Relaxed structures from a DFT study of HCOOH adsorbed on bare TiN(100)

They can include metastable forms and reference structures, such as a clean host or a free molecule. Learned potentials proposed many of the starting structures, and made any amorphous part.

A slab (CH2N52O2Ti52), relaxed in r2SCAN+rVV10 with the first 52 atoms held:
109
Lattice="10.77 0 0 0 10.77 0 0 0 23" pbc="T T F"
N 0 0 5
Ti 2.071 0.414 5
N 4.142 0.828 5
Ti 6.213 1.243 5
N 8.285 1.657 5
Ti 10.356 2.071 5
N 1.657 2.485 5
Ti 3.728 2.9 5
N 5.799 3.314 5
Ti 7.87 3.728 5
N 9.941 4.142 5
Ti 1.243 4.557 5
N 3.314 4.971 5
Ti 5.385 5.385 5
N 7.456 5.799 5
Ti 9.527 6.213 5
N 0.828 6.628 5
Ti 2.9 7.042 5
N 4.971 7.456 5
Ti 7.042 7.87 5
N 9.113 8.285 5
Ti 0.414 8.699 5
N 2.485 9.113 5
Ti 4.557 9.527 5
N 6.628 9.941 5
Ti 8.699 10.356 5
Ti 0 0 7.112
N 2.071 0.414 7.112
Ti 4.142 0.828 7.112
N 6.213 1.243 7.112
Ti 8.285 1.657 7.112
N 10.356 2.071 7.112
Ti 1.657 2.485 7.112
N 3.728 2.9 7.112
Ti 5.799 3.314 7.112
N 7.87 3.728 7.112
Ti 9.941 4.142 7.112
N 1.243 4.557 7.112
Ti 3.314 4.971 7.112
N 5.385 5.385 7.112
Ti 7.456 5.799 7.112
N 9.527 6.213 7.112
Ti 0.828 6.628 7.112
N 2.9 7.042 7.112
Ti 4.971 7.456 7.112
N 7.042 7.87 7.112
Ti 9.113 8.285 7.112
N 0.414 8.699 7.112
Ti 2.485 9.113 7.112
N 4.557 9.527 7.112
Ti 6.628 9.941 7.112
N 8.699 10.356 7.112
N 0 0.001 9.236
Ti 2.07 0.415 9.219
N 4.142 0.833 9.237
Ti 6.216 1.243 9.218
N 8.284 1.658 9.236
Ti 10.352 2.072 9.218
N 1.657 2.486 9.239
Ti 3.726 2.919 9.225
N 5.798 3.314 9.239
Ti 7.868 3.725 9.216
N 9.945 4.143 9.237
Ti 1.261 4.562 9.23
N 3.313 4.97 9.247
Ti 5.365 5.382 9.231
N 7.454 5.798 9.238
Ti 9.533 6.212 9.219
N 0.83 6.628 9.238
N 4.971 7.453 9.238
Ti 7.04 7.871 9.221
N 9.112 8.284 9.237
Ti 0.417 8.699 9.221
N 2.487 9.111 9.237
Ti 4.556 9.522 9.219
N 6.627 9.942 9.236
Ti 8.698 10.36 9.218
Ti 2.902 7.025 9.255
Ti 4.146 0.836 11.224
Ti 8.285 1.658 11.228
Ti 1.652 2.475 11.229
Ti 5.806 3.314 11.229
Ti 9.941 4.137 11.225
Ti 7.466 5.795 11.225
Ti 0.788 6.625 11.225
Ti 5.011 7.462 11.226
Ti 9.104 8.288 11.227
Ti 2.481 9.159 11.222
Ti 6.625 9.949 11.227
Ti 10.764 10.769 11.227
Ti 3.321 4.92 11.335
N 2.069 0.416 11.384
N 6.216 1.242 11.379
N 10.351 2.07 11.379
N 3.733 2.882 11.359
N 7.872 3.725 11.38
N 1.226 4.552 11.369
N 5.402 5.388 11.37
N 9.526 6.213 11.385
N 2.896 7.058 11.427
N 7.044 7.873 11.384
N 0.411 8.703 11.38
N 4.558 9.53 11.38
N 8.698 10.359 11.381
H 2.893 7.044 12.882
O 3.34 4.831 13.511
O 2.901 6.978 13.986
C 3.151 5.754 14.307
H 3.188 5.566 15.387

A slab (CH2N52O2Ti52), relaxed in r2SCAN+rVV10 with the first 52 atoms held:
109
Lattice="10.77 0 0 0 10.77 0 0 0 23" pbc="T T F"
N 0 0 5
Ti 2.071 0.414 5
N 4.142 0.828 5
Ti 6.213 1.243 5
N 8.285 1.657 5
Ti 10.356 2.071 5
N 1.657 2.485 5
Ti 3.728 2.9 5
N 5.799 3.314 5
Ti 7.87 3.728 5
N 9.941 4.142 5
Ti 1.243 4.557 5
N 3.314 4.971 5
Ti 5.385 5.385 5
N 7.456 5.799 5
Ti 9.527 6.213 5
N 0.828 6.628 5
Ti 2.9 7.042 5
N 4.971 7.456 5
Ti 7.042 7.87 5
N 9.113 8.285 5
Ti 0.414 8.699 5
N 2.485 9.113 5
Ti 4.557 9.527 5
N 6.628 9.941 5
Ti 8.699 10.356 5
Ti 0 0 7.112
N 2.071 0.414 7.112
Ti 4.142 0.828 7.112
N 6.213 1.243 7.112
Ti 8.285 1.657 7.112
N 10.356 2.071 7.112
Ti 1.657 2.485 7.112
N 3.728 2.9 7.112
Ti 5.799 3.314 7.112
N 7.87 3.728 7.112
Ti 9.941 4.142 7.112
N 1.243 4.557 7.112
Ti 3.314 4.971 7.112
N 5.385 5.385 7.112
Ti 7.456 5.799 7.112
N 9.527 6.213 7.112
Ti 0.828 6.628 7.112
N 2.9 7.042 7.112
Ti 4.971 7.456 7.112
N 7.042 7.87 7.112
Ti 9.113 8.285 7.112
N 0.414 8.699 7.112
Ti 2.485 9.113 7.112
N 4.557 9.527 7.112
Ti 6.628 9.941 7.112
N 8.699 10.356 7.112
Ti 2.055 0.416 9.224
N 4.139 0.829 9.233
Ti 6.225 1.241 9.226
N 8.29 1.65 9.239
Ti 10.356 2.05 9.226
N 1.656 2.487 9.233
Ti 3.729 2.907 9.213
N 5.799 3.311 9.232
Ti 7.867 3.719 9.224
N 9.941 4.144 9.233
Ti 1.25 4.557 9.211
N 3.313 4.971 9.231
Ti 5.376 5.383 9.213
N 7.455 5.794 9.236
Ti 9.527 6.232 9.214
N 0.826 6.632 9.235
Ti 2.896 7.033 9.21
N 4.975 7.457 9.232
Ti 7.06 7.877 9.219
Ti 0.388 8.711 9.233
N 2.486 9.114 9.237
Ti 4.569 9.529 9.223
N 6.636 9.942 9.238
Ti 8.707 10.347 9.184
N 9.109 8.288 9.281
N 10.766 10.768 9.252
Ti 4.121 0.835 11.223
Ti 8.274 1.746 11.229
Ti 1.655 2.506 11.223
Ti 5.787 3.309 11.224
Ti 9.949 4.161 11.218
Ti 3.314 4.972 11.225
Ti 7.439 5.774 11.227
Ti 0.848 6.63 11.223
Ti 4.969 7.443 11.217
Ti 2.514 9.102 11.221
Ti 6.535 9.938 11.225
Ti 0.114 0.035 11.303
N 7.016 7.857 11.334
N 0.438 8.689 11.337
N 2.085 0.421 11.399
N 6.209 1.248 11.386
N 10.357 2.091 11.354
N 3.728 2.907 11.374
N 7.864 3.731 11.389
N 1.251 4.557 11.374
N 5.376 5.381 11.375
N 9.531 6.201 11.398
N 2.9 7.034 11.377
Ti 9.112 8.147 11.391
N 4.555 9.522 11.39
N 8.667 10.404 11.633
C 8.914 10.079 13.047
O 8.98 8.77 13.282
O 10.283 10.686 13.372
H 8.229 10.619 13.73
H 10.714 9.969 13.857

A slab (CH2N52O2Ti52), relaxed in r2SCAN+rVV10 with the first 52 atoms held:
109
Lattice="10.77 0 0 0 10.77 0 0 0 23" pbc="T T F"
N 0 0 5
Ti 2.071 0.414 5
N 4.142 0.828 5
Ti 6.213 1.243 5
N 8.285 1.657 5
Ti 10.356 2.071 5
N 1.657 2.485 5
Ti 3.728 2.9 5
N 5.799 3.314 5
Ti 7.87 3.728 5
N 9.941 4.142 5
Ti 1.243 4.557 5
N 3.314 4.971 5
Ti 5.385 5.385 5
N 7.456 5.799 5
Ti 9.527 6.213 5
N 0.828 6.628 5
Ti 2.9 7.042 5
N 4.971 7.456 5
Ti 7.042 7.87 5
N 9.113 8.285 5
Ti 0.414 8.699 5
N 2.485 9.113 5
Ti 4.557 9.527 5
N 6.628 9.941 5
Ti 8.699 10.356 5
Ti 0 0 7.112
N 2.071 0.414 7.112
Ti 4.142 0.828 7.112
N 6.213 1.243 7.112
Ti 8.285 1.657 7.112
N 10.356 2.071 7.112
Ti 1.657 2.485 7.112
N 3.728 2.9 7.112
Ti 5.799 3.314 7.112
N 7.87 3.728 7.112
Ti 9.941 4.142 7.112
N 1.243 4.557 7.112
Ti 3.314 4.971 7.112
N 5.385 5.385 7.112
Ti 7.456 5.799 7.112
N 9.527 6.213 7.112
Ti 0.828 6.628 7.112
N 2.9 7.042 7.112
Ti 4.971 7.456 7.112
N 7.042 7.87 7.112
Ti 9.113 8.285 7.112
N 0.414 8.699 7.112
Ti 2.485 9.113 7.112
N 4.557 9.527 7.112
Ti 6.628 9.941 7.112
N 8.699 10.356 7.112
Ti 2.049 0.414 9.224
N 4.14 0.829 9.234
Ti 6.238 1.245 9.232
Ti 10.344 2.049 9.222
N 1.655 2.486 9.232
Ti 3.733 2.906 9.211
N 5.802 3.31 9.238
Ti 7.871 3.708 9.226
N 9.944 4.141 9.233
Ti 1.253 4.557 9.211
N 3.315 4.97 9.232
Ti 5.378 5.38 9.215
N 7.456 5.792 9.232
Ti 9.53 6.219 9.217
N 0.828 6.632 9.233
Ti 2.898 7.035 9.215
N 4.969 7.455 9.233
Ti 7.04 7.875 9.223
N 9.11 8.287 9.233
Ti 0.404 8.717 9.232
N 2.483 9.114 9.238
Ti 4.555 9.526 9.221
N 6.627 9.942 9.234
Ti 8.705 10.364 9.213
N 8.288 1.654 9.267
N 10.766 10.769 9.267
Ti 4.117 0.836 11.221
Ti 1.663 2.506 11.217
Ti 5.789 3.304 11.231
Ti 9.954 4.171 11.218
Ti 3.316 4.97 11.226
Ti 7.447 5.773 11.222
Ti 0.843 6.628 11.223
Ti 4.971 7.44 11.224
Ti 9.124 8.172 11.21
Ti 2.5 9.107 11.232
Ti 6.514 9.93 11.211
N 10.379 2.104 11.301
Ti 0.099 0.028 11.351
N 2.082 0.425 11.389
N 6.206 1.237 11.378
Ti 8.293 1.762 11.351
N 3.732 2.908 11.375
N 7.869 3.74 11.389
N 1.255 4.56 11.375
N 5.379 5.383 11.377
N 9.533 6.202 11.392
N 2.899 7.034 11.377
N 7.035 7.865 11.381
N 0.411 8.689 11.377
N 4.541 9.519 11.392
N 8.668 10.31 11.425
H 8.676 10.321 12.446
O 10.526 0.281 13.452
O 8.648 1.538 13.453
C 9.64 0.988 14.002
H 9.735 1.128 15.092

A slab (CH2N52O2Ti52), relaxed in rev-vdW-DF2 with the first 52 atoms held:
109
Lattice="10.7851 0 0 0 10.7851 0 0 0 23.0322" pbc="T T F"
N 0 0 5.007
Ti 2.074 0.415 5.007
N 4.148 0.829 5.007
Ti 6.222 1.245 5.007
N 8.297 1.659 5.007
Ti 10.37 2.074 5.007
N 1.659 2.489 5.007
Ti 3.733 2.904 5.007
N 5.807 3.319 5.007
Ti 7.881 3.733 5.007
N 9.955 4.148 5.007
Ti 1.245 4.563 5.007
N 3.319 4.978 5.007
Ti 5.393 5.393 5.007
N 7.466 5.807 5.007
Ti 9.54 6.222 5.007
N 0.829 6.637 5.007
Ti 2.904 7.052 5.007
N 4.978 7.466 5.007
Ti 7.052 7.881 5.007
N 9.126 8.297 5.007
Ti 0.415 8.711 5.007
N 2.489 9.126 5.007
Ti 4.563 9.54 5.007
N 6.637 9.955 5.007
Ti 8.711 10.37 5.007
Ti 0 0 7.122
N 2.074 0.415 7.122
Ti 4.148 0.829 7.122
N 6.222 1.245 7.122
Ti 8.297 1.659 7.122
N 10.37 2.074 7.122
Ti 1.659 2.489 7.122
N 3.733 2.904 7.122
Ti 5.807 3.319 7.122
N 7.881 3.733 7.122
Ti 9.955 4.148 7.122
N 1.245 4.563 7.122
Ti 3.319 4.978 7.122
N 5.393 5.393 7.122
Ti 7.466 5.807 7.122
N 9.54 6.222 7.122
Ti 0.829 6.637 7.122
N 2.904 7.052 7.122
Ti 4.978 7.466 7.122
N 7.052 7.881 7.122
Ti 9.126 8.297 7.122
N 0.415 8.711 7.122
Ti 2.489 9.126 7.122
N 4.563 9.54 7.122
Ti 6.637 9.955 7.122
N 8.711 10.37 7.122
N 0 0.001 9.25
Ti 2.073 0.417 9.227
Ti 6.224 1.245 9.227
N 8.296 1.66 9.25
Ti 10.367 2.075 9.227
Ti 3.731 2.922 9.234
Ti 7.879 3.731 9.225
Ti 1.263 4.568 9.24
Ti 5.373 5.389 9.241
Ti 9.545 6.221 9.227
Ti 7.051 7.881 9.229
Ti 0.417 8.711 9.23
Ti 4.563 9.536 9.227
N 6.636 9.956 9.25
Ti 8.71 10.373 9.227
N 4.148 0.833 9.25
N 1.659 2.49 9.252
N 5.806 3.319 9.252
N 9.959 4.149 9.251
N 3.318 4.976 9.258
N 7.464 5.806 9.251
N 0.831 6.637 9.251
Ti 2.907 7.034 9.263
N 4.979 7.464 9.251
N 9.125 8.296 9.25
N 2.49 9.124 9.25
Ti 4.152 0.835 11.239
Ti 8.296 1.66 11.243
Ti 1.655 2.48 11.244
Ti 5.814 3.318 11.243
Ti 9.955 4.143 11.24
Ti 7.475 5.803 11.24
Ti 0.795 6.635 11.24
Ti 5.012 7.473 11.24
Ti 9.119 8.3 11.242
Ti 2.485 9.164 11.236
Ti 6.635 9.962 11.242
Ti 10.78 10.784 11.242
Ti 3.324 4.935 11.343
N 2.072 0.415 11.397
N 6.225 1.244 11.394
N 10.367 2.073 11.393
N 3.738 2.887 11.371
N 7.883 3.731 11.394
N 1.228 4.558 11.386
N 5.409 5.396 11.385
N 9.54 6.223 11.398
N 2.9 7.067 11.444
N 7.054 7.884 11.397
N 0.412 8.715 11.394
N 4.565 9.543 11.394
N 8.71 10.372 11.395
H 2.913 7.052 12.999
O 3.358 4.811 13.542
O 2.941 6.967 14.071
C 3.189 5.72 14.366
H 3.242 5.518 15.449

A slab (CH2N52O2Ti52), relaxed in vdW-DF2 with the first 52 atoms held:
109
Lattice="11.0371 0 0 0 11.0371 0 0 0 23.5704" pbc="T T F"
N 0 0 5.124
Ti 2.122 0.424 5.124
N 4.245 0.849 5.124
Ti 6.367 1.274 5.124
N 8.491 1.698 5.124
Ti 10.613 2.122 5.124
N 1.698 2.547 5.124
Ti 3.821 2.972 5.124
N 5.943 3.396 5.124
Ti 8.065 3.821 5.124
N 10.188 4.245 5.124
Ti 1.274 4.67 5.124
N 3.396 5.094 5.124
Ti 5.519 5.519 5.124
N 7.641 5.943 5.124
Ti 9.763 6.367 5.124
N 0.849 6.792 5.124
Ti 2.972 7.217 5.124
N 5.094 7.641 5.124
Ti 7.217 8.065 5.124
N 9.339 8.491 5.124
Ti 0.424 8.915 5.124
N 2.547 9.339 5.124
Ti 4.67 9.763 5.124
N 6.792 10.188 5.124
Ti 8.915 10.613 5.124
Ti 0 0 7.288
N 2.122 0.424 7.288
Ti 4.245 0.849 7.288
N 6.367 1.274 7.288
Ti 8.491 1.698 7.288
N 10.613 2.122 7.288
Ti 1.698 2.547 7.288
N 3.821 2.972 7.288
Ti 5.943 3.396 7.288
N 8.065 3.821 7.288
Ti 10.188 4.245 7.288
N 1.274 4.67 7.288
Ti 3.396 5.094 7.288
N 5.519 5.519 7.288
Ti 7.641 5.943 7.288
N 9.763 6.367 7.288
Ti 0.849 6.792 7.288
N 2.972 7.217 7.288
Ti 5.094 7.641 7.288
N 7.217 8.065 7.288
Ti 9.339 8.491 7.288
N 0.424 8.915 7.288
Ti 2.547 9.339 7.288
N 4.67 9.763 7.288
Ti 6.792 10.188 7.288
N 8.915 10.613 7.288
Ti 2.122 0.428 9.443
Ti 6.369 1.274 9.444
Ti 10.609 2.123 9.444
Ti 8.062 3.819 9.441
Ti 9.769 6.366 9.444
Ti 7.216 8.065 9.447
Ti 0.426 8.915 9.448
Ti 4.669 9.757 9.444
Ti 8.914 10.615 9.445
N 0 0 9.477
N 4.245 0.853 9.478
N 8.49 1.7 9.476
N 1.697 2.548 9.479
Ti 3.817 2.995 9.456
N 5.942 3.397 9.479
N 10.192 4.246 9.479
Ti 1.298 4.675 9.464
N 3.396 5.093 9.482
Ti 5.493 5.515 9.464
N 7.639 5.942 9.479
N 0.851 6.792 9.479
Ti 2.975 7.194 9.487
N 5.094 7.638 9.479
N 9.338 8.49 9.477
N 2.549 9.336 9.479
N 6.791 10.188 9.476
Ti 4.249 0.858 11.508
Ti 8.492 1.7 11.513
Ti 1.689 2.533 11.513
Ti 5.955 3.394 11.513
Ti 10.189 4.24 11.511
Ti 7.649 5.937 11.511
Ti 0.815 6.795 11.51
Ti 5.126 7.648 11.51
Ti 9.328 8.494 11.512
Ti 2.545 9.376 11.507
Ti 6.789 10.197 11.512
Ti 11.031 11.033 11.512
N 6.37 1.272 11.65
N 10.609 2.12 11.649
N 3.825 2.954 11.629
N 1.255 4.664 11.643
Ti 3.401 5.048 11.623
N 5.538 5.522 11.643
N 0.42 8.919 11.649
N 4.672 9.768 11.648
N 8.913 10.614 11.65
N 2.12 0.423 11.653
N 8.067 3.818 11.65
N 9.764 6.369 11.653
N 2.967 7.235 11.705
N 7.217 8.068 11.652
H 2.973 7.212 13.448
O 3.427 4.924 13.881
O 2.996 7.083 14.47
C 3.249 5.805 14.73
H 3.289 5.59 15.8

A slab (CH2N52O2Ti52), relaxed in rev-vdW-DF2 with the first 52 atoms held:
109
Lattice="10.7851 0 0 0 10.7851 0 0 0 23.0322" pbc="T T F"
N 0 0 5.007
Ti 2.074 0.415 5.007
N 4.148 0.829 5.007
Ti 6.222 1.245 5.007
N 8.297 1.659 5.007
Ti 10.37 2.074 5.007
N 1.659 2.489 5.007
Ti 3.733 2.904 5.007
N 5.807 3.319 5.007
Ti 7.881 3.733 5.007
N 9.955 4.148 5.007
Ti 1.245 4.563 5.007
N 3.319 4.978 5.007
Ti 5.393 5.393 5.007
N 7.466 5.807 5.007
Ti 9.54 6.222 5.007
N 0.829 6.637 5.007
Ti 2.904 7.052 5.007
N 4.978 7.466 5.007
Ti 7.052 7.881 5.007
N 9.126 8.297 5.007
Ti 0.415 8.711 5.007
N 2.489 9.126 5.007
Ti 4.563 9.54 5.007
N 6.637 9.955 5.007
Ti 8.711 10.37 5.007
Ti 0 0 7.122
N 2.074 0.415 7.122
Ti 4.148 0.829 7.122
N 6.222 1.245 7.122
Ti 8.297 1.659 7.122
N 10.37 2.074 7.122
Ti 1.659 2.489 7.122
N 3.733 2.904 7.122
Ti 5.807 3.319 7.122
N 7.881 3.733 7.122
Ti 9.955 4.148 7.122
N 1.245 4.563 7.122
Ti 3.319 4.978 7.122
N 5.393 5.393 7.122
Ti 7.466 5.807 7.122
N 9.54 6.222 7.122
Ti 0.829 6.637 7.122
N 2.904 7.052 7.122
Ti 4.978 7.466 7.122
N 7.052 7.881 7.122
Ti 9.126 8.297 7.122
N 0.415 8.711 7.122
Ti 2.489 9.126 7.122
N 4.563 9.54 7.122
Ti 6.637 9.955 7.122
N 8.711 10.37 7.122
Ti 2.052 0.414 9.234
N 4.146 0.831 9.247
Ti 6.247 1.247 9.241
Ti 10.358 2.053 9.232
N 1.657 2.49 9.245
Ti 3.738 2.909 9.22
Ti 7.883 3.713 9.235
N 9.958 4.147 9.246
Ti 1.254 4.564 9.22
N 3.32 4.977 9.246
Ti 5.387 5.388 9.224
N 7.467 5.8 9.245
Ti 9.543 6.226 9.225
N 0.829 6.641 9.246
Ti 2.902 7.046 9.224
N 4.976 7.465 9.246
Ti 7.05 7.885 9.231
N 9.123 8.297 9.247
Ti 0.406 8.73 9.241
Ti 4.56 9.54 9.228
N 6.635 9.956 9.248
Ti 8.718 10.379 9.228
N 10.781 -0.001 9.278
N 8.3 1.656 9.277
N 5.81 3.315 9.251
N 2.486 9.126 9.252
Ti 4.125 0.838 11.235
Ti 1.667 2.51 11.231
Ti 5.797 3.31 11.245
Ti 9.969 4.176 11.232
Ti 3.321 4.978 11.24
Ti 7.458 5.784 11.236
Ti 0.844 6.637 11.237
Ti 4.977 7.451 11.239
Ti 9.137 8.186 11.225
Ti 2.502 9.119 11.246
Ti 6.525 9.943 11.225
N 10.395 2.107 11.317
Ti 0.097 0.03 11.362
N 2.086 0.426 11.402
N 6.215 1.239 11.392
Ti 8.305 1.762 11.362
N 3.738 2.911 11.389
N 7.88 3.746 11.402
N 1.256 4.567 11.389
N 5.387 5.392 11.391
N 9.546 6.211 11.405
N 2.903 7.045 11.391
N 7.045 7.876 11.394
N 0.411 8.701 11.391
N 4.547 9.533 11.404
N 8.681 10.326 11.445
H 8.685 10.33 12.476
O 10.55 0.285 13.476
O 8.659 1.551 13.477
C 9.658 0.997 14.031
H 9.754 1.14 15.127

A slab (CH2N52O2Ti52), relaxed in vdW-DF2 with the first 52 atoms held:
109
Lattice="11.0371 0 0 0 11.0371 0 0 0 23.5704" pbc="T T F"
N 0 0 5.124
Ti 2.122 0.424 5.124
N 4.245 0.849 5.124
Ti 6.367 1.274 5.124
N 8.491 1.698 5.124
Ti 10.613 2.122 5.124
N 1.698 2.547 5.124
Ti 3.821 2.972 5.124
N 5.943 3.396 5.124
Ti 8.065 3.821 5.124
N 10.188 4.245 5.124
Ti 1.274 4.67 5.124
N 3.396 5.094 5.124
Ti 5.519 5.519 5.124
N 7.641 5.943 5.124
Ti 9.763 6.367 5.124
N 0.849 6.792 5.124
Ti 2.972 7.217 5.124
N 5.094 7.641 5.124
Ti 7.217 8.065 5.124
N 9.339 8.491 5.124
Ti 0.424 8.915 5.124
N 2.547 9.339 5.124
Ti 4.67 9.763 5.124
N 6.792 10.188 5.124
Ti 8.915 10.613 5.124
Ti 0 0 7.288
N 2.122 0.424 7.288
Ti 4.245 0.849 7.288
N 6.367 1.274 7.288
Ti 8.491 1.698 7.288
N 10.613 2.122 7.288
Ti 1.698 2.547 7.288
N 3.821 2.972 7.288
Ti 5.943 3.396 7.288
N 8.065 3.821 7.288
Ti 10.188 4.245 7.288
N 1.274 4.67 7.288
Ti 3.396 5.094 7.288
N 5.519 5.519 7.288
Ti 7.641 5.943 7.288
N 9.763 6.367 7.288
Ti 0.849 6.792 7.288
N 2.972 7.217 7.288
Ti 5.094 7.641 7.288
N 7.217 8.065 7.288
Ti 9.339 8.491 7.288
N 0.424 8.915 7.288
Ti 2.547 9.339 7.288
N 4.67 9.763 7.288
Ti 6.792 10.188 7.288
N 8.915 10.613 7.288
Ti 2.095 0.423 9.45
Ti 3.827 2.977 9.433
Ti 1.286 4.671 9.432
Ti 5.512 5.512 9.439
Ti 9.766 6.372 9.438
Ti 2.972 7.21 9.438
Ti 4.664 9.763 9.443
Ti 8.923 10.624 9.443
N 4.241 0.85 9.474
Ti 6.402 1.277 9.464
N 8.494 1.695 9.509
Ti 10.594 2.092 9.459
N 1.696 2.548 9.47
N 5.946 3.391 9.477
Ti 8.067 3.797 9.452
N 10.192 4.245 9.471
N 3.398 5.093 9.47
N 7.641 5.935 9.472
N 0.849 6.797 9.473
N 5.093 7.639 9.472
Ti 7.214 8.07 9.45
N 9.335 8.491 9.475
Ti 0.413 8.942 9.464
N 2.544 9.339 9.478
N 6.79 10.189 9.476
N 11.033 11.035 9.511
Ti 4.209 0.862 11.503
Ti 1.703 2.58 11.497
Ti 5.923 3.38 11.515
Ti 10.21 4.287 11.498
Ti 3.398 5.094 11.51
Ti 7.626 5.908 11.504
Ti 0.872 6.796 11.505
Ti 5.098 7.617 11.508
Ti 9.346 8.361 11.494
Ti 2.571 9.325 11.515
Ti 6.661 10.181 11.495
N 6.356 1.268 11.649
N 10.64 2.162 11.568
N 3.824 2.98 11.644
N 1.286 4.676 11.643
N 5.512 5.517 11.646
N 2.972 7.209 11.646
N 7.208 8.055 11.647
N 0.423 8.904 11.649
Ti 0.122 0.025 11.656
N 2.132 0.435 11.663
Ti 8.507 1.825 11.656
N 8.065 3.83 11.663
N 9.77 6.358 11.661
N 4.656 9.755 11.661
N 8.878 10.559 11.71
H 8.867 10.543 12.732
O 10.787 0.304 13.793
O 8.887 1.58 13.796
C 9.884 1.01 14.353
H 9.966 1.131 15.443
